Relaxed crystal structures

Cs2MgSnO4 (I-4), relaxed in r2SCAN:
{"group": "I-4", "cell": {"a": 6.152, "c": 8.46}, "sites": [["Sn", "2a", 0, 0, 0], ["Cs", "2b", 0, 0, 0.5], ["Mg", "2c", 0, 0.5, 0.25], ["Cs", "2d", 0, 0.5, 0.75], ["O", "8g", 0.0975, 0.2471, 0.1271]]}

K2MgSnO4 (P2/m), relaxed in r2SCAN:
{"group": "P2/m", "cell": {"a": 5.493, "b": 3.215, "c": 6.353, "beta": 106.62}, "sites": [["Sn", "1a", 0, 0, 0], ["Mg", "1e", 0.5, 0.5, 0], ["K", "1f", 0, 0.5, 0.5], ["K", "1g", 0.5, 0, 0.5], ["O", "2m", 0.2621, 0, 0.8255], ["O", "2n", 0.7789, 0.5, 0.8179]]}

K2CaSnO4 (P2/m), relaxed in r2SCAN:
{"group": "P2/m", "cell": {"a": 5.838, "b": 3.334, "c": 6.437, "beta": 107.65}, "sites": [["Sn", "1a", 0, 0, 0], ["Ca", "1e", 0.5, 0.5, 0], ["K", "1f", 0, 0.5, 0.5], ["K", "1g", 0.5, 0, 0.5], ["O", "2m", 0.2354, 0, 0.8187], ["O", "2n", 0.7931, 0.5, 0.8136]]}

K2CaSnO4 (C2/m), relaxed in r2SCAN:
{"group": "C2/m", "cell": {"a": 12.394, "b": 3.324, "c": 5.855, "beta": 99.99}, "sites": [["Sn", "2a", 0, 0, 0], ["Ca", "2d", 0, 0.5, 0.5], ["K", "4i", 0.753, 0, 0.254], ["O", "4i", 0.0928, 0, 0.3286], ["O", "4i", 0.4075, 0, 0.1095]]}

K2CaSnO4 (I-4), relaxed in r2SCAN:
{"group": "I-4", "cell": {"a": 6.051, "c": 8.298}, "sites": [["Sn", "2a", 0, 0, 0], ["K", "2b", 0, 0, 0.5], ["Ca", "2c", 0, 0.5, 0.25], ["K", "2d", 0, 0.5, 0.75], ["O", "8g", 0.1657, 0.2241, 0.1213]]}
